Relaxed surfaces of LiGaI4 (P21/c)

Miller indices refer to the conventional cell with roughly a = 8.0 Å, b = 7.3 Å, c = 14.6 Å, beta = 93.0°. A slab's termination, or an adsorbate's site, needn't be the most stable one. Unless it was free, the lattice is the bulk crystal's, which may come from another functional.

A (011) slab (8 Ga, 32 I and 8 Li atoms), relaxed in r2SCAN+rVV10:
48
Lattice="8.0309 0 0 -0.6847 16.3738 0 0 0 27.5671" pbc="T T F"
I 7.359 8.433 7.128
I 3.292 7.891 7.918
I 2.574 1.919 8.046
Ga 5.418 9.082 8.657
I 5.116 11.625 8.692
I 6.633 1.219 9.051
I 0.363 5.127 9.543
Li 0.927 8.245 9.614
I 1.099 11.223 9.946
Li 1.29 0.163 9.964
Ga 2.311 3.51 10.026
I 2.943 14.844 10.353
I 4.423 4.807 10.553
I 6.201 8.431 11.049
Ga 5.042 16.14 10.984
Li 6.398 11.36 11.235
Li 6.755 3.265 11.346
I 6.986 14.486 11.428
I 1.473 2.078 12.031
I 2.209 7.997 12.236
Ga 1.973 10.527 12.283
I 5.466 1.293 13.008
I 4.081 11.766 12.975
I 7.303 5.211 13.678
I 0.043 11.163 13.889
I 3.266 4.608 14.592
I 1.88 15.081 14.559
Ga 5.373 5.846 15.284
I 5.137 8.377 15.331
I 5.873 14.295 15.536
I 0.36 1.888 16.139
Li 0.591 13.109 16.221
Li 0.948 5.014 16.332
I 1.146 7.943 16.518
Ga 2.305 0.233 16.583
I 2.923 11.567 17.015
I 4.403 1.529 17.214
Ga 5.036 12.864 17.541
I 6.247 5.151 17.621
Li 6.057 16.21 17.603
Li 6.419 8.129 17.953
I 6.984 11.247 18.024
I 0.714 15.155 18.517
I 2.231 4.749 18.875
Ga 1.928 7.292 18.91
I 4.772 14.455 19.522
I 4.055 8.482 19.65
I -0.013 7.941 20.439

A (010) slab (8 Ga, 32 I and 8 Li atoms), relaxed in r2SCAN+rVV10:
48
Lattice="8.0309 0 0 -0.6847 14.6428 0 0 0 30.1016" pbc="T T F"
I 7.357 4.61 7.147
I 5.104 8.156 7.213
I 3.286 4.447 8.099
Ga 5.411 5.836 8.253
I 1.041 8.423 8.417
Li 0.938 5.541 9.447
Li 6.384 8.872 9.699
I 6.203 6.254 10.7
I 0.367 2.719 10.805
Ga 1.965 8.807 10.796
I 4.068 10.244 10.825
I 1.888 13.819 10.794
I 4.423 2.845 11.846
Ga 2.308 1.446 11.93
I 2.22 6.519 11.881
I 0.024 10.07 11.968
I 5.895 13.666 12.124
Li 0.596 12.876 13.178
Li 6.772 1.813 13.261
I 1.481 0.988 14.344
I 7.326 4.604 14.452
I 5.134 8.161 14.457
Ga 5.035 13.207 14.524
I 2.928 11.791 14.581
I 3.27 4.47 15.521
I 5.477 0.84 15.644
Ga 5.377 5.886 15.577
I 6.983 11.926 15.65
I 1.139 8.31 15.757
Li 6.43 9.134 16.841
Li 0.938 5.554 16.923
I 6.237 6.345 17.978
I 0.366 2.748 18.134
Ga 1.966 8.767 18.171
I 1.877 13.841 18.22
I 4.081 10.166 18.255
Ga 2.307 1.485 19.305
I 4.411 2.923 19.276
I 2.23 6.497 19.307
I 0.024 10.04 19.297
I 5.86 13.575 19.401
Li 6.727 1.55 20.403
Li 0.596 12.863 20.654
I 1.384 1.102 21.685
Ga 5.069 13.157 21.849
I 2.944 11.769 22.003
I 5.446 0.835 22.888
I 7.015 11.931 22.955

A (001) slab (4 Ga, 16 I and 4 Li atoms), relaxed in r2SCAN+rVV10:
24
Lattice="8.0309 0 0 0 7.3273 0 0 0 27.3046" pbc="T T F"
I 3.652 2.35 7.041
I 7.709 1.361 7.174
Li 1.286 3.438 8.379
Ga 5.766 2.426 8.47
I 6.57 4.833 8.962
I 2.515 6.002 9.111
I 5.464 1.286 10.74
I 1.457 2.517 11.06
Ga 2.303 4.947 11.422
Li 6.732 3.663 11.709
I 0.38 6.095 12.711
I 4.423 5.046 12.815
I 3.266 1.382 14.49
I 7.309 2.431 14.594
Li 0.956 -0.001 15.595
Ga 5.385 1.283 15.882
I 6.232 6.18 16.245
I 2.224 4.95 16.564
I 5.173 2.339 18.193
I 1.119 1.17 18.343
Ga 1.923 6.09 18.834
Li 6.402 7.101 18.926
I 8.011 5.025 20.131
I 4.037 6.014 20.264

A (012) slab (12 Ga, 48 I and 12 Li atoms), relaxed in r2SCAN+rVV10 with the first 46 atoms held:
72
Lattice="8.0309 0 0 -0.6847 20.7164 0 0 0 33.147" pbc="T T F"
I 6.558 2.691 11.863
Li 6.429 16.844 11.999
Li 1.26 1.362 12.054
I 7.316 10.123 12.319
I 2.912 20.329 12.303
Ga 1.979 15.658 12.692
I 3.255 9.306 12.967
I 6.974 19.68 13.12
Ga 5.71 0.668 13.239
Ga 2.321 4.515 13.475
I 0.372 6.219 13.595
I 4.091 16.594 13.748
Ga 5.367 10.242 14.023
I 4.434 5.571 14.412
I 0.03 15.776 14.396
Li 6.771 3.822 14.66
Li 0.917 9.056 14.716
I 5.137 12.651 14.824
I 1.473 2.493 14.851
I 5.479 1.467 15.649
I 1.131 11.852 15.849
I 6.216 8.864 16.045
I 1.867 19.25 16.245
I 5.873 18.224 17.042
I 2.209 8.066 17.07
Li 6.429 11.66 17.178
Li 0.575 16.895 17.233
I 7.316 4.94 17.498
I 2.912 15.146 17.482
Ga 1.979 10.475 17.871
I 3.255 4.123 18.146
I 6.974 14.497 18.299
Ga 5.025 16.201 18.418
Ga 1.636 20.048 18.654
I 0.372 1.036 18.774
I 4.091 11.41 18.927
Ga 5.367 5.059 19.202
I 4.434 0.387 19.591
I 0.03 10.593 19.575
Li 6.087 19.355 19.84
Li 0.917 3.873 19.895
I 5.137 7.467 20.003
I 0.788 18.026 20.03
I 4.794 17 20.828
I 1.131 6.669 21.028
I 6.216 3.681 21.224
I 7.392 15.162 7.18
I 3.335 14.361 7.795
Ga 5.448 15.335 8.844
Li 0.957 14.528 9.494
I 5.128 17.765 9.598
I 1.122 17.106 10.707
I 6.246 14.024 10.916
I 2.546 3.704 11.051
I 2.192 13.276 11.838
I 1.84 14.119 21.47
I 5.852 13.025 22.114
I 2.2 2.888 22.258
Li 6.405 6.438 22.443
Li 0.582 11.728 22.457
I 2.893 9.976 22.679
Ga 1.904 5.297 23.088
I 6.949 9.352 23.535
Ga 5.006 11.048 23.58
Ga 1.538 14.946 23.869
I -0.4 16.626 24.02
I 4.034 6.19 24.16
Li 6.006 14.284 24.645
I -0.035 5.438 24.746
I 3.65 16.023 24.819
I 0.704 12.917 25.229
I 4.748 11.981 25.941

A (10-3) slab (12 Ga, 48 I and 12 Li atoms), relaxed in r2SCAN+rVV10:
72
Lattice="7.3273 0 0 0 27.6107 0 0 0 29.3008" pbc="T T F"
I 2.092 8.661 7.079
I 5.079 12.071 7.141
Li 7.26 10.395 7.635
I 1.306 5.109 9.181
Ga 6.058 13.209 9.248
I 6.001 15.695 9.151
Ga 1.168 7.646 9.264
I 1.553 19.068 9.258
I 5.913 22.449 9.305
I 6.057 8.538 9.362
I 1.146 12.215 9.388
Li 3.716 20.794 9.816
I 2.347 8.639 11.299
I 4.92 12.184 11.346
I 5.036 26.09 11.298
I 2.26 1.819 11.353
I 2.316 15.544 11.361
Ga 4.952 23.604 11.409
Li 7.326 10.291 11.541
Ga 2.463 18.078 11.461
Li 0.185 3.782 11.608
I 4.945 5.223 11.575
I 4.905 18.964 11.566
I 2.532 22.63 11.575
Ga 1.278 0.879 13.537
Li 3.711 14.204 13.491
I 1.276 19.079 13.485
I 6.093 22.58 13.509
I 1.395 25.952 13.473
I 6.194 1.827 13.569
Ga 6.033 6.311 13.607
I 5.887 8.847 13.64
I 1.26 12.208 13.553
I 1.139 5.422 13.731
I 6.122 15.683 13.736
Li 3.632 20.68 13.761
Li 7.296 24.517 15.54
I 2.458 1.904 15.565
I 4.802 12.164 15.57
I 4.923 5.378 15.748
I 2.224 8.739 15.661
Ga 2.369 11.275 15.694
I 2.53 15.759 15.731
Li 0.048 3.383 15.81
Ga 4.942 16.707 15.764
I 5.059 19.245 15.828
I 2.429 22.617 15.792
I 4.939 26.118 15.815
I 1.281 12.363 17.726
Li 3.849 13.804 17.693
I 6.196 22.567 17.726
I 1.241 26.233 17.734
Li 3.662 7.295 17.76
Ga 6.127 27.118 17.84
I 5.98 2.042 17.939
I 5.924 15.767 17.948
Ga 1.289 21.593 17.892
I 1.256 5.403 17.955
I 6.01 8.948 18.001
I 1.372 19.107 18.002
Li 0.053 24.403 19.485
I 4.81 5.371 19.913
I 2.393 9.048 19.939
Ga 4.832 9.941 20.037
I 2.249 22.748 19.996
I 5.217 26.129 20.042
Ga 2.394 4.377 20.052
I 4.969 12.477 20.12
I 2.337 1.891 20.15
Li 3.596 7.191 21.666
I 1.416 5.515 22.159
I 5.756 8.925 22.222

A (11-1) slab (12 Ga, 48 I and 12 Li atoms), relaxed in r2SCAN+rVV10:
72
Lattice="10.8713 0 0 5.4269 15.4573 0 0 0 31.7035" pbc="T T F"
I 5.138 8.478 7.267
I 3.277 4.709 7.749
I 10.152 3.035 8.481
Ga 4.735 6.434 8.799
I 13.545 14.818 9.294
I 7.011 5.483 9.602
I 9.758 12.945 9.591
Li 7.59 2.364 9.665
Li 4.932 9.752 9.725
I 4.922 1.66 10.318
Ga 11.25 14.724 10.517
I 7.58 9.543 10.617
Ga 10.949 2.416 10.839
I 1.046 0.057 10.905
I 3.749 7.536 10.959
I 1.722 4.164 11.681
I 4.375 11.812 11.669
Li 14.784 14.912 12.046
Li 6.567 7.127 12.162
I 8.757 2.364 12.253
I 11.364 9.978 12.256
Ga 6.55 10.771 12.66
I 9.27 6.348 12.967
I 11.92 14.266 12.997
I 5.366 4.686 13.529
I 8.046 12.599 13.564
Ga 10.768 8.153 13.938
I 5.915 8.949 14.317
I 3.132 1.074 14.448
Li 10.753 11.782 14.401
Li 2.491 4.014 14.476
I 12.946 7.08 14.84
I 15.569 14.703 14.888
Ga 0.881 1.028 15.721
I 10.828 3.401 15.664
I 13.458 11.302 15.705
I 6.97 1.8 16.04
Ga 6.046 4.173 15.982
I 9.766 9.357 15.999
I 7.656 5.956 16.816
I 10.279 13.579 16.863
Li 4.435 1.188 17.227
I 3.795 4.128 17.256
Li 12.471 8.877 17.302
I 6.439 11.71 17.386
Ga 12.457 12.506 17.766
I 4.307 8.059 18.139
I 1.561 0.515 18.174
I 11.305 6.393 18.706
I 13.955 14.311 18.737
Ga 5.803 9.888 19.043
I 11.86 10.681 19.447
I 9.041 2.838 19.451
Li 5.787 13.532 19.542
Li 8.441 5.747 19.658
I 5.205 1.037 20.022
I 7.978 8.847 20.034
I 8.604 13.123 20.744
I 5.881 5.145 20.799
Ga 6.849 2.786 20.864
I 4.773 11.116 21.086
Ga 11.975 5.935 21.187
I 2.005 3.542 21.385
Li 10.208 2.838 22.038
Li 7.421 10.907 21.978
I 13.467 7.714 22.112
I 5.342 15.176 22.101
I 9.68 5.841 22.409
Ga 7.618 14.225 22.905
I 7.646 2.167 23.222
I 3.65 0.492 23.954
I 7.216 12.181 24.437

A (10-2) slab (8 Ga, 32 I and 8 Li atoms), relaxed in r2SCAN+rVV10:
48
Lattice="7.3273 0 0 0 21.2337 0 0 0 24.5338" pbc="T T F"
I 5.108 6.002 7.057
I 5.883 16.619 7.057
I 2.121 2.662 7.667
I 1.542 13.279 7.667
Li 7.312 4.478 7.883
Li 3.679 15.094 7.883
I 5.981 9.969 8.28
I 5.01 20.585 8.28
Ga 6.078 7.553 8.881
Ga 4.913 18.17 8.881
I 1.171 6.635 9.223
I 2.492 17.252 9.223
Ga 1.223 2.137 10.03
I 6.112 3.034 9.964
Ga 2.44 12.754 10.03
I 4.879 13.651 9.964
I 2.293 10.253 10.438
I 1.371 20.87 10.438
I 4.949 6.969 11.152
I 6.042 17.586 11.152
I 2.418 3.544 11.795
Li 0.03 5.135 11.764
I 1.245 14.161 11.795
Li 3.634 15.752 11.764
I 4.909 0.242 12.739
I 6.082 10.858 12.739
Li 3.693 9.268 12.769
Li 7.298 19.885 12.769
I 1.285 7.434 13.381
I 2.378 18.05 13.381
I 5.957 4.15 14.096
I 5.034 14.767 14.096
Ga 6.104 1.649 14.504
Ga 4.887 12.266 14.504
I 1.215 0.752 14.57
I 2.449 11.369 14.57
I 4.835 7.768 15.31
I 6.156 18.384 15.31
Ga 2.414 6.85 15.652
Ga 1.249 17.466 15.652
I 2.317 4.434 16.254
I 1.346 15.051 16.254
Li 3.648 9.925 16.651
Li 0.015 20.542 16.651
I 5.206 1.124 16.867
I 5.785 11.741 16.867
I 1.445 8.4 17.477
I 2.219 19.017 17.477

A (110) slab (12 Ga, 48 I and 12 Li atoms), relaxed in r2SCAN+rVV10 with the first 30 atoms held:
72
Lattice="10.8713 0 0 -0.5058 14.6501 0 0 0 30.1267" pbc="T T F"
Li 9.722 9.143 11.528
I 6.663 2.873 11.724
I 8.771 6.344 12.166
I 1.594 8.306 12.55
I 3.703 11.777 12.992
Li 0.643 5.507 13.188
I 7.567 13.636 13.208
I 10.293 2.694 13.63
I 3.322 4.43 13.686
Li 7.437 1.731 14.309
I 5.423 8.09 14.292
Ga 5.321 13.142 14.397
I 9.277 9.992 14.466
Ga 0.601 8.688 14.911
I 0.538 13.741 14.973
I 4.889 0.738 15.154
Ga 4.826 5.791 15.216
Ga 0.106 1.338 15.729
I 7.021 4.487 15.661
I 0.004 6.389 15.835
Li 8.861 12.749 15.818
I 2.105 10.049 16.441
I 6.005 11.786 16.497
I 8.731 0.844 16.918
Li 4.784 8.973 16.939
I 1.724 2.702 17.135
I 3.833 6.173 17.577
I 7.527 8.136 17.96
I 9.636 11.607 18.402
Li 6.576 5.336 18.598
I 6.345 8.118 7.174
I 8.782 11.933 7.38
I 1.642 13.898 7.791
I 4.357 2.936 8.234
I 8.411 4.469 8.252
Li 5.879 5.57 8.359
I 10.334 8.209 8.847
Ga 10.245 13.252 8.912
I 3.28 10.207 9.028
Li 1.55 1.777 9.215
Ga 5.417 8.86 9.459
I 5.496 13.928 9.496
I 9.815 0.881 9.65
Ga 9.802 5.932 9.824
Ga 5.073 1.499 10.299
I 1.121 4.626 10.277
Li 2.994 12.784 10.332
I 4.793 6.631 10.597
I 7.033 10.208 10.904
I 0.062 11.97 11.063
I 2.865 0.98 11.561
I 2.562 13.499 18.566
I 5.365 2.51 19.064
I 9.265 4.272 19.223
I 0.633 7.848 19.529
Li 2.432 1.695 19.795
I 4.305 9.854 19.849
Ga 0.354 12.981 19.827
Ga 6.497 8.547 20.303
I 6.483 13.599 20.477
I 10.802 0.551 20.631
Ga 0.009 5.62 20.668
Li 3.877 12.703 20.912
I 2.146 4.272 21.099
Ga 6.053 1.228 21.215
I 5.964 6.271 21.28
Li 10.42 8.909 21.768
I 7.887 10.01 21.875
I 1.07 11.543 21.893
I 3.785 0.582 22.336
I 7.516 2.546 22.747
I 9.954 6.361 22.953

A (111) slab (12 Ga, 48 I and 12 Li atoms), relaxed in r2SCAN+rVV10 with the first 50 atoms held:
72
Lattice="10.8713 0 0 4.4328 15.7772 0 0 0 33.8653" pbc="T T F"
I 5.982 0.265 11.542
Li 7.867 14.82 11.995
Li 5.582 6.904 12.065
I 8.261 5.722 12.164
I 9.828 1.75 12.276
I 5.011 13.683 12.303
I 6.533 9.752 12.426
Ga 5.045 2.116 13.022
I 2.798 1.244 13.97
I 11.96 5.098 14.038
I 10.361 8.952 13.988
I 8.642 12.861 14.031
Ga 9.765 6.475 14.068
I 6.663 2.916 14.81
Ga 5.539 9.302 14.774
I 3.344 10.679 14.803
I 4.943 6.825 14.854
I 12.506 14.533 14.872
Ga 10.259 13.661 15.819
I 8.771 6.025 16.416
I 10.293 2.094 16.539
I 5.477 14.027 16.565
I 7.043 10.056 16.678
Li 7.437 0.957 16.847
Li 9.722 8.873 16.777
Li 13.8 12.805 17.019
Li 11.515 4.888 17.089
I 3.322 3.706 17.187
I 10.944 11.668 17.327
I 9.322 15.512 17.3
I 12.466 7.737 17.449
Ga 0.106 0.101 18.046
I 5.423 6.937 19.012
I 13.164 15.006 18.994
I 7.021 3.083 19.062
Ga 4.826 4.46 19.091
I 3.703 10.846 19.055
I 1.724 0.901 19.834
Ga 11.472 7.286 19.798
I 9.277 8.664 19.827
I 10.876 4.81 19.877
I 7.567 12.518 19.895
Ga 5.321 11.646 20.843
I 3.833 4.01 21.44
I 5.355 0.079 21.562
I 11.409 12.012 21.589
I 12.976 8.04 21.702
Li 4.784 6.858 21.8
Li 6.931 14.719 21.87
I 4.383 13.497 22.324
I 2.116 7.508 7.389
I 4.062 10.944 8.995
I 13.572 14.927 8.973
Ga 3.694 8.392 9.107
I 5.951 7.165 9.169
I 2.112 0.767 9.851
Ga 15.146 15.646 10.767
I 4.311 4.09 11.516
I 2.732 8.079 11.527
Li 3.936 10.728 11.764
Li 1.571 2.826 11.985
Li 8.795 10.935 21.881
Li 6.429 3.034 22.101
I 7.634 5.683 22.338
I 6.054 9.672 22.349
Ga 10.524 13.893 23.098
I 8.254 12.995 24.014
I 4.414 6.597 24.696
Ga 6.672 5.37 24.759
I 6.303 2.818 24.871
I 12.097 14.612 24.892
I 8.25 6.254 26.476

A (100) slab (8 Ga, 32 I and 8 Li atoms), relaxed in r2SCAN+rVV10 with the first 20 atoms held:
48
Lattice="7.3273 0 0 0 14.6588 0 0 0 29.3254" pbc="T T F"
I 4.912 6.385 12.152
I 6.079 13.715 12.152
Ga 4.941 1.333 12.277
Ga 6.05 8.663 12.277
I 2.537 0.917 13.145
I 1.126 8.246 13.145
Li 7.276 5.481 13.488
Li 3.715 12.811 13.488
I 6.062 2.712 14.163
I 4.929 10.041 14.163
I 2.398 4.617 15.162
I 1.266 11.947 15.162
Li 3.613 1.848 15.837
Li 0.051 9.177 15.837
I 6.201 6.412 16.18
I 4.79 13.742 16.18
Ga 1.277 5.996 17.049
Ga 2.386 13.326 17.049
I 1.248 0.944 17.173
I 2.415 8.274 17.173
I 2.577 3.961 7.098
I 1.087 11.291 7.098
I 6.502 6.23 8.009
I 4.489 13.559 8.009
Li 3.271 1.506 8.401
Li 0.392 8.836 8.401
Ga 1.486 5.507 8.854
Ga 2.178 12.836 8.854
I 0.861 0.382 8.993
I 2.803 7.712 8.993
I 5.045 2.708 10.141
I 5.945 10.037 10.141
I 1.381 4.327 11.122
I 2.282 11.656 11.122
I 5.045 3.002 18.203
I 5.946 10.332 18.203
I 1.382 4.622 19.185
I 2.282 11.951 19.185
I 4.524 6.947 20.332
I 6.467 14.276 20.332
Ga 5.149 1.823 20.471
Ga 5.842 9.152 20.471
Li 6.935 5.823 20.924
Li 4.056 13.153 20.924
I 2.838 1.099 21.317
I 0.826 8.429 21.317
I 6.24 3.368 22.228
I 4.751 10.698 22.228

A (10-1) slab (8 Ga, 32 I and 8 Li atoms), relaxed in r2SCAN+rVV10 with the first 22 atoms held:
48
Lattice="7.3273 0 0 0 16.3823 0 0 0 30.4158" pbc="T T F"
Ga 4.941 15.112 11.986
I 1.362 1.853 12.509
I 2.415 5.984 12.475
I 1.266 10.172 12.521
I 2.537 14.324 12.539
I 5.965 7.326 14.318
I 4.79 11.238 14.287
I 6.062 15.39 14.306
I 4.912 3.195 14.351
Ga 2.386 10.45 14.841
Li 7.276 1.753 15.073
Li 3.613 13.817 15.342
Ga 6.05 5.12 15.575
I 2.398 0.18 16.11
I 1.126 4.332 16.128
I 2.302 8.244 16.098
I 1.248 12.375 16.065
I 6.201 1.247 17.877
I 4.929 5.398 17.895
I 6.079 9.586 17.94
I 5.026 13.717 17.907
Ga 1.277 0.459 18.43
I 5.169 6.726 7.115
I 5.883 10.922 7.069
Li 0.073 5.594 8.416
Ga 6.057 8.802 8.362
I 2.205 3.806 8.871
I 1.18 8.136 8.969
I 4.981 0.833 10.628
I 4.891 8.947 10.684
I 5.998 13.146 10.707
I 6.154 4.896 10.826
Ga 1.256 4.054 11.258
Li 3.823 11.669 11.672
Li 0.066 7.445 11.786
Li 3.73 8.125 18.63
Li 0.159 3.901 18.744
Ga 4.92 11.516 19.158
I 2.491 10.675 19.59
I 2.334 2.424 19.708
I 1.228 6.624 19.732
I 1.318 14.737 19.788
I 4.843 7.434 21.447
I 5.869 11.764 21.544
Li 3.737 9.977 22
Ga 2.393 6.768 22.054
I 2.219 4.649 23.347
I 1.505 8.844 23.301
